Relaxed structures: R-3c Ni3C(10-14) on Pm-3m PrCd(110)

2 cells of Ni3C(10-14) on 3 of PrCd(110), with [20-2-1] along [1-11]; the film is strained by +3.7% and −1.4% in the plane and −1.4% along its normal. The learned potential PET-MAD placed the film on the substrate, for up to three pairs of terminations. DFT then relaxed up to 6 Å on each side of the interface, with the rest of the substrate held and the rest of the film rigid, and the same atoms of each slab alone.

The interface (20 C, 15 Cd, 60 Ni and 15 Pr atoms), relaxed in r2SCAN+rVV10:
110
Lattice="3.8496 5.4442 0 -7.6992 5.4442 0 0 0 38.4" pbc="T T F"
Pr -3.849 5.443 7.184
Pr 0 5.443 7.184
Pr -3.849 10.887 7.184
Cd -1.921 2.724 7.441
Cd -5.771 8.168 7.441
Cd -1.921 8.168 7.441
Cd -5.769 5.447 9.854
Cd -1.919 5.447 9.854
Cd 1.931 5.447 9.854
Pr -0.004 2.72 10.133
Pr -3.854 8.164 10.133
Pr -0.004 8.164 10.133
Pr 0 0 12.828
Cd -1.925 2.722 12.828
Cd 1.925 2.722 12.828
Pr -3.85 5.444 12.828
Pr 0 5.444 12.828
Cd -1.925 8.166 12.828
Pr -3.892 8.146 15.494
Pr -0.073 8.092 15.542
Pr 0.172 2.943 15.58
Cd -5.79 5.449 15.578
Cd 2.049 5.641 15.56
Cd -2.096 5.388 15.829
Cd -1.725 2.872 18.08
Cd -2.423 7.904 18.215
Pr -0.036 0.282 18.379
Cd -5.392 8.111 18.402
Pr -0.096 5.588 18.597
Pr -4.149 4.781 18.668
Ni 0.292 3.147 20.07
Ni -3.3 6.597 20.329
Ni 1.383 7.155 20.261
Ni -2.715 9.512 20.365
Ni -1.151 7.668 20.701
C -3.456 3.164 20.837
Ni -1.881 4.083 20.797
Ni 2.333 4.783 20.774
C -1.659 5.899 20.83
Ni -5.879 6.546 20.784
C 1.921 2.964 20.883
C -7.484 5.539 20.947
Ni -0.603 1.586 21.697
Ni -4.393 4.565 21.667
Ni -0.001 5.512 21.657
Ni -4.143 8.23 21.772
Ni -2.46 5.961 22.549
Ni -3.174 2.392 22.55
Ni 1.203 3.187 22.579
Ni -7.067 5.026 22.664
Ni -1.831 8.302 23.231
C -1.516 1.951 23.32
Ni -1.21 3.783 23.294
C -5.339 4.668 23.32
C 0.392 4.701 23.325
Ni 2.021 5.558 23.348
Ni -5.071 6.492 23.346
C -3.442 7.385 23.317
Ni 0.151 1.591 24.129
Ni -3.669 4.322 24.111
Ni -0.484 6.168 24.11
Ni -4.334 8.847 24.143
Ni -2.345 2.127 24.99
Ni 0.837 3.954 24.995
Ni -6.176 4.835 25.005
Ni -2.996 6.67 24.984
C 0.606 0.87 25.771
C -3.244 3.592 25.771
C 2.527 3.59 25.773
Ni -1.62 4.48 25.771
Ni 2.832 5.421 25.773
C -1.322 6.312 25.773
Ni -5.469 7.202 25.771
Ni -1.018 8.143 25.773
Ni -0.294 2.332 26.556
Ni -4.144 5.054 26.556
Ni 0.353 5.952 26.556
Ni -3.496 8.674 26.556
Ni -2.797 2.85 27.43
Ni 1.681 3.767 27.43
Ni -6.647 5.572 27.43
Ni -2.169 6.489 27.43
C -1.119 2.502 28.227
Ni -0.815 4.324 28.199
C -4.968 5.224 28.227
C 0.794 5.234 28.227
Ni 2.409 6.127 28.198
Ni -4.665 7.046 28.199
C -3.056 7.956 28.227
Ni -1.44 8.849 28.198
Ni 0.575 2.097 28.942
Ni -3.275 4.819 28.942
Ni -0.153 6.695 28.943
Ni -4.002 9.417 28.943
Ni -1.981 2.719 29.898
Ni 1.286 4.493 29.897
Ni -5.831 5.441 29.898
Ni -2.564 7.215 29.897
Ni -0.608 0.498 30.591
Ni -4.457 3.22 30.591
Ni -1.268 5.047 30.593
Ni -5.118 7.769 30.593
C 0.974 1.432 30.705
C -2.876 4.155 30.705
C -0.913 6.851 30.707
C -4.763 9.573 30.707
Ni 0.05 2.897 31.17
Ni -3.8 5.619 31.17
Ni 0.776 6.463 31.173
Ni -3.074 9.185 31.173

The strained slab of R-3c Ni3C(10-14) alone (20 C and 60 Ni atoms), relaxed in r2SCAN+rVV10:
80
Lattice="3.8496 5.4442 0 -7.6992 5.4442 0 0 0 24" pbc="T T F"
Ni 0.42 3.405 6.588
Ni -3.43 6.128 6.588
Ni 1.131 6.985 6.588
Ni -2.718 9.707 6.588
C -3.638 2.999 7.046
C 2.101 3.024 7.046
C -7.488 5.721 7.046
C -1.748 5.746 7.045
Ni -2.06 3.941 7.192
Ni 2.463 4.826 7.192
Ni -5.91 6.663 7.192
Ni -1.386 7.548 7.192
Ni -0.688 1.708 7.874
Ni -4.537 4.43 7.874
Ni -0.1 5.375 7.875
Ni -3.949 8.098 7.875
Ni -3.234 2.361 8.832
Ni 1.365 3.192 8.832
Ni -7.084 5.083 8.832
Ni -2.485 5.913 8.832
C -1.549 1.931 9.544
C 0.399 4.638 9.544
C -5.398 4.653 9.544
C -3.451 7.36 9.544
Ni -1.221 3.752 9.574
Ni 2.007 5.554 9.575
Ni -5.07 6.474 9.575
Ni -1.843 8.275 9.575
Ni 0.14 1.594 10.338
Ni -3.71 4.316 10.338
Ni -0.484 6.116 10.338
Ni -4.333 8.838 10.339
Ni -2.354 2.107 11.229
Ni 0.835 3.938 11.229
Ni -6.204 4.829 11.229
Ni -3.015 6.66 11.229
C 0.597 0.856 11.994
C -3.253 3.578 11.994
C 2.519 3.577 11.995
Ni -1.628 4.467 11.994
Ni 2.823 5.408 11.995
C -1.331 6.299 11.995
Ni -5.478 7.189 11.994
Ni -1.027 8.13 11.995
Ni -0.303 2.318 12.778
Ni -4.152 5.04 12.778
Ni 0.345 5.939 12.778
Ni -3.505 8.661 12.778
Ni -2.806 2.837 13.653
Ni 1.672 3.753 13.653
Ni -6.655 5.559 13.653
Ni -2.178 6.475 13.653
C -1.128 2.489 14.45
Ni -0.824 4.31 14.422
C -4.977 5.211 14.45
C 0.785 5.22 14.449
Ni 2.401 6.113 14.421
Ni -4.674 7.032 14.422
C -3.064 7.942 14.449
Ni -1.449 8.835 14.421
Ni 0.566 2.084 15.164
Ni -3.284 4.806 15.164
Ni -0.161 6.681 15.166
Ni -4.011 9.403 15.166
Ni -1.99 2.705 16.121
Ni 1.277 4.48 16.119
Ni -5.839 5.427 16.121
Ni -2.572 7.202 16.119
Ni -0.616 0.484 16.814
Ni -4.466 3.206 16.814
Ni -1.277 5.034 16.816
Ni -5.126 7.756 16.816
C 0.965 1.419 16.927
C -2.884 4.141 16.927
C -0.922 6.837 16.93
C -4.771 9.559 16.93
Ni 0.041 2.884 17.392
Ni -3.809 5.606 17.392
Ni 0.767 6.45 17.396
Ni -3.082 9.172 17.396

The interface (20 C, 15 Cd, 60 Ni and 15 Pr atoms), relaxed in r2SCAN+rVV10:
110
Lattice="3.8496 5.4442 0 -7.6992 5.4442 0 0 0 38.4" pbc="T T F"
Pr -3.849 5.443 7.155
Pr 0 5.443 7.155
Pr -3.849 10.887 7.155
Cd -1.921 2.724 7.412
Cd -5.771 8.168 7.412
Cd -1.921 8.168 7.412
Cd -5.769 5.447 9.825
Cd -1.919 5.447 9.825
Cd 1.931 5.447 9.825
Pr -0.004 2.72 10.104
Pr -3.854 8.164 10.104
Pr -0.004 8.164 10.104
Pr 0 0 12.799
Cd -1.925 2.722 12.799
Cd 1.925 2.722 12.799
Pr -3.85 5.444 12.799
Pr 0 5.444 12.799
Cd -1.925 8.166 12.799
Pr -0.029 2.6 15.431
Pr -3.901 2.778 15.518
Cd -1.92 5.463 15.501
Cd -5.588 5.662 15.549
Pr -3.568 8.356 15.604
Cd 1.74 5.363 15.733
Cd 2.018 2.917 17.92
Cd -2.249 2.172 17.973
Pr -0.472 4.686 18.471
Pr 3.775 5.444 18.472
Pr -3.935 5.879 18.482
Cd -1.287 8.102 18.705
Ni -3.582 8.468 19.819
Ni -2.94 3.79 19.869
Ni 1.165 1.757 20.008
Ni 0.688 6.339 20.022
Ni 1.768 4.008 20.604
Ni -1.196 2.001 20.707
Ni -5.335 4.587 20.7
Ni -2.103 6.421 20.731
C -6.138 6.085 21.419
C -4.351 8.854 21.428
C -2.286 3.307 21.502
Ni -0.676 4.297 21.488
C -0.431 6.131 21.479
Ni -4.512 6.955 21.529
Ni -3.939 10.7 21.483
Ni -0.196 7.973 21.644
Ni -3.218 4.82 22.24
Ni 0.707 2.155 22.324
Ni 1.282 5.805 22.296
Ni -2.65 8.468 22.252
Ni -5.758 5.405 23.147
Ni -5.06 9.041 23.138
Ni -1.886 2.696 23.19
Ni -1.225 6.264 23.182
Ni -0.495 0.487 23.946
C -0.197 2.318 23.933
Ni 0.1 4.148 23.95
C -4.074 5.033 23.903
C 1.727 5.043 23.93
Ni -3.767 6.854 23.933
C -2.143 7.744 23.907
Ni -4.384 3.212 23.966
Ni -2.395 4.68 24.709
Ni 0.829 6.503 24.72
Ni -6.217 7.412 24.719
Ni -3.031 9.213 24.706
Ni -1.042 2.49 25.589
Ni 2.166 4.312 25.588
Ni -4.891 5.212 25.589
Ni -1.684 7.035 25.588
Ni -3.558 3.063 26.373
C -1.935 3.955 26.372
Ni -0.31 4.844 26.372
Ni -7.408 5.785 26.373
C -5.785 6.677 26.372
C -0.013 6.676 26.373
Ni -4.16 7.566 26.372
C -3.863 9.398 26.373
Ni 1.009 2.701 27.142
Ni -2.841 5.423 27.142
Ni 1.672 6.313 27.143
Ni -2.177 9.035 27.143
Ni -1.518 3.225 28.035
Ni -5.367 5.947 28.035
Ni -0.84 6.828 28.035
Ni -4.69 9.55 28.035
Ni -0.123 1.022 28.768
C 0.163 2.855 28.802
Ni -3.973 3.744 28.768
Ni 0.469 4.687 28.767
C -3.686 5.577 28.802
C 2.102 5.567 28.803
Ni -3.381 7.409 28.767
C -1.748 8.29 28.803
Ni -2.032 5.265 29.635
Ni 1.254 7.023 29.635
Ni -5.881 7.987 29.635
Ni -2.596 9.745 29.635
Ni -0.648 2.973 30.469
Ni 2.487 4.839 30.468
Ni -4.497 5.696 30.469
Ni -1.363 7.561 30.468
Ni -3.075 3.527 31.071
Ni -0.034 5.459 31.072
Ni -6.925 6.249 31.071
Ni -3.884 8.181 31.072
C -1.509 4.414 31.185
C -5.359 7.136 31.185
C 0.281 7.231 31.186
C -3.569 9.953 31.186

The strained slab of R-3c Ni3C(10-14) alone (20 C and 60 Ni atoms), relaxed in r2SCAN+rVV10:
80
Lattice="3.8496 5.4442 0 -7.6992 5.4442 0 0 0 25.6" pbc="T T F"
Ni 0.841 1.638 7.222
Ni -3.012 4.369 7.223
Ni 0.738 5.8 7.223
Ni -3.12 8.523 7.221
Ni -1.455 1.902 7.961
Ni 1.742 3.719 7.96
Ni -5.308 4.62 7.962
Ni -2.105 6.446 7.961
C -2.311 3.388 8.54
C -6.162 6.105 8.544
C -0.419 6.133 8.541
C -4.273 8.852 8.544
Ni -0.677 4.265 8.652
Ni -4.527 6.983 8.651
Ni -0.135 7.966 8.654
Ni -3.989 10.686 8.652
Ni 0.625 2.139 9.509
Ni -3.223 4.864 9.51
Ni 1.277 5.765 9.51
Ni -2.575 8.485 9.509
Ni -1.91 2.723 10.321
Ni -5.761 5.443 10.323
Ni -1.179 6.288 10.321
Ni -5.031 9.009 10.322
Ni -0.502 0.473 11.134
C -0.246 2.314 11.118
Ni -4.352 3.196 11.133
Ni 0.082 4.143 11.134
C -4.095 5.037 11.119
C 1.732 5.001 11.118
Ni -3.768 6.866 11.135
C -2.118 7.722 11.117
Ni -2.392 4.691 11.903
Ni 0.837 6.489 11.904
Ni -6.242 7.413 11.903
Ni -3.013 9.211 11.904
Ni -1.045 2.483 12.778
Ni 2.162 4.305 12.777
Ni -4.895 5.205 12.778
Ni -1.687 7.027 12.777
Ni -3.562 3.055 13.562
C -1.938 3.948 13.561
Ni -0.314 4.837 13.561
Ni -7.411 5.778 13.562
C -5.788 6.67 13.561
C -0.016 6.668 13.562
Ni -4.163 7.559 13.561
C -3.866 9.391 13.562
Ni 1.005 2.694 14.331
Ni -2.844 5.416 14.331
Ni 1.669 6.306 14.332
Ni -2.181 9.028 14.332
Ni -1.521 3.218 15.224
Ni -5.371 5.94 15.224
Ni -0.844 6.821 15.224
Ni -4.693 9.543 15.224
Ni -0.127 1.015 15.957
C 0.16 2.848 15.991
Ni -3.976 3.737 15.957
Ni 0.465 4.68 15.956
C -3.69 5.57 15.991
C 2.098 5.56 15.992
Ni -3.384 7.402 15.956
C -1.751 8.282 15.992
Ni -2.035 5.258 16.824
Ni 1.251 7.016 16.824
Ni -5.885 7.98 16.824
Ni -2.599 9.738 16.824
Ni -0.651 2.966 17.658
Ni 2.483 4.832 17.657
Ni -4.501 5.689 17.658
Ni -1.366 7.554 17.657
Ni -3.079 3.52 18.26
Ni -0.038 5.452 18.261
Ni -6.928 6.242 18.26
Ni -3.887 8.174 18.261
C -1.513 4.407 18.374
C -5.362 7.129 18.374
C 0.278 7.224 18.375
C -3.572 9.946 18.375

The interface (20 C, 15 Cd, 60 Ni and 15 Pr atoms), relaxed in r2SCAN+rVV10:
110
Lattice="3.8496 5.4442 0 -7.6992 5.4442 0 0 0 38.4" pbc="T T F"
Pr -3.849 5.443 6.946
Pr 0 5.443 6.946
Pr -3.849 10.887 6.946
Cd -1.921 2.724 7.204
Cd -5.771 8.168 7.204
Cd -1.921 8.168 7.204
Cd -5.769 5.447 9.617
Cd -1.919 5.447 9.617
Cd 1.931 5.447 9.617
Pr -0.004 2.72 9.896
Pr -3.854 8.164 9.896
Pr -0.004 8.164 9.896
Pr 0 0 12.591
Cd -1.925 2.722 12.591
Cd 1.925 2.722 12.591
Pr -3.85 5.444 12.591
Pr 0 5.444 12.591
Cd -1.925 8.166 12.591
Pr 0.065 2.809 15.204
Pr -0.164 7.938 15.294
Pr -3.576 8.33 15.329
Cd 2.011 5.474 15.474
Cd -5.561 5.64 15.526
Cd -2.169 5.265 15.607
Cd -1.993 2.865 17.607
Cd -5.527 8.219 17.657
Pr -0.052 0.588 18.354
Pr 0.142 5.259 18.48
Pr -4.065 5.064 18.622
Cd -2.653 8.141 18.737
Ni -2.534 2.451 20.118
C -1.984 4.263 20.058
C -5.87 6.754 20.103
Ni 2.104 3.151 20.186
C -0.274 7.027 20.213
C -4.111 9.677 20.301
Ni -1.848 6.081 20.372
Ni -6.299 4.971 20.479
Ni -0.454 3.69 20.927
Ni 2.526 5.567 20.945
Ni -1.053 8.436 21.048
Ni -4.286 6.609 21.056
Ni 0.883 1.584 21.764
Ni -2.956 4.357 21.75
Ni 0.197 6.149 21.808
Ni -3.667 8.838 21.904
Ni -1.694 2.163 22.606
C -0.04 3.002 22.616
C -3.85 5.75 22.649
Ni 1.569 3.925 22.652
Ni -5.488 4.889 22.739
C 1.839 5.777 22.661
Ni -2.246 6.683 22.705
C -1.971 8.511 22.673
Ni -0.939 4.492 23.397
Ni 3.544 5.433 23.402
Ni -4.783 7.224 23.438
Ni -0.266 8.154 23.423
Ni 0.39 2.314 24.288
Ni -3.438 5.028 24.306
Ni 1.035 5.933 24.311
Ni -2.813 8.66 24.324
Ni -2.073 2.855 25.08
Ni 2.378 3.796 25.081
C -1.775 4.687 25.081
Ni -5.922 5.577 25.08
Ni -1.471 6.518 25.081
C -5.625 7.409 25.081
C 0.152 7.41 25.079
C -3.697 10.133 25.079
Ni -0.747 0.706 25.864
Ni -4.597 3.428 25.864
Ni -0.1 4.327 25.864
Ni -3.95 7.049 25.864
Ni 1.218 2.137 26.732
Ni -2.632 4.859 26.732
Ni 0.597 6.66 26.732
Ni -3.252 9.382 26.732
Ni -1.292 2.707 27.509
C 0.326 3.621 27.522
Ni 1.971 4.483 27.509
Ni -5.141 5.429 27.509
C -3.524 6.343 27.522
C 2.294 6.312 27.523
Ni -1.879 7.205 27.509
C -1.556 9.034 27.523
Ni 0.112 0.464 28.317
Ni -3.738 3.186 28.317
Ni -0.613 5.059 28.314
Ni -4.462 7.781 28.314
Ni 0.786 2.857 29.13
Ni -3.064 5.579 29.13
Ni 1.418 6.492 29.129
Ni -2.432 9.214 29.129
Ni -1.661 3.382 29.989
Ni 2.732 4.361 29.988
Ni -5.511 6.104 29.989
Ni -1.117 7.083 29.988
C -3.331 2.526 30.081
C -7.18 5.248 30.081
C -1.369 5.222 30.078
C -5.219 7.944 30.078
Ni -0.364 1.285 30.67
Ni -4.214 4.007 30.67
Ni 0.32 4.882 30.67
Ni -3.53 7.604 30.67
Ni 1.323 2.81 31.412
Ni -2.527 5.532 31.412
Ni 1.196 6.977 31.413
Ni -2.654 9.699 31.413

The strained slab of R-3c Ni3C(10-14) alone (20 C and 60 Ni atoms), relaxed in r2SCAN+rVV10:
80
Lattice="3.8496 5.4442 0 -7.6992 5.4442 0 0 0 25.6" pbc="T T F"
C -2.068 4.115 7.219
C -5.917 6.838 7.219
C -0.268 6.926 7.219
C -4.118 9.648 7.219
Ni -2.562 2.383 7.351
Ni 2.113 3.161 7.351
Ni -6.411 5.105 7.351
Ni -1.737 5.883 7.351
Ni -0.429 3.811 7.95
Ni 2.747 5.647 7.95
Ni -4.278 6.533 7.95
Ni -1.102 8.37 7.95
Ni 0.838 1.611 8.792
Ni -3.011 4.333 8.792
Ni 0.251 6.109 8.792
Ni -3.599 8.831 8.792
Ni -1.651 2.158 9.631
C -0.037 3.064 9.598
Ni 1.597 3.944 9.632
Ni -5.5 4.88 9.631
C -3.887 5.786 9.598
C 1.913 5.767 9.598
Ni -2.252 6.666 9.632
C -1.936 8.489 9.598
Ni -0.93 4.532 10.38
Ni 3.596 5.417 10.379
Ni -4.78 7.254 10.38
Ni -0.254 8.139 10.379
Ni 0.405 2.323 11.267
Ni -3.445 5.045 11.267
Ni 1.067 5.935 11.267
Ni -2.783 8.657 11.267
Ni -2.058 2.851 12.042
Ni 2.393 3.792 12.043
C -1.761 4.683 12.043
Ni -5.907 5.574 12.042
Ni -1.456 6.514 12.043
C -5.61 7.405 12.043
C 0.167 7.407 12.041
C -3.682 10.129 12.041
Ni -0.732 0.703 12.826
Ni -4.582 3.425 12.826
Ni -0.085 4.323 12.826
Ni -3.935 7.045 12.826
Ni 1.233 2.133 13.694
Ni -2.617 4.855 13.694
Ni 0.612 6.656 13.694
Ni -3.238 9.378 13.694
Ni -1.277 2.703 14.471
C 0.341 3.617 14.484
Ni 1.986 4.479 14.47
Ni -5.126 5.425 14.471
C -3.509 6.339 14.484
C 2.309 6.308 14.485
Ni -1.864 7.201 14.47
C -1.541 9.03 14.485
Ni 0.127 0.46 15.279
Ni -3.723 3.182 15.279
Ni -0.598 5.056 15.276
Ni -4.447 7.778 15.276
Ni 0.801 2.853 16.092
Ni -3.049 5.575 16.092
Ni 1.432 6.488 16.091
Ni -2.417 9.21 16.091
C -3.316 2.522 17.043
Ni -1.646 3.378 16.951
Ni 2.747 4.357 16.951
C -7.165 5.244 17.043
C -1.354 5.218 17.04
Ni -5.496 6.101 16.951
Ni -1.103 7.079 16.951
C -5.204 7.94 17.04
Ni -0.349 1.282 17.632
Ni -4.199 4.004 17.632
Ni 0.334 4.878 17.632
Ni -3.515 7.6 17.632
Ni 1.338 2.806 18.374
Ni -2.512 5.528 18.374
Ni 1.21 6.973 18.375
Ni -2.639 9.695 18.375
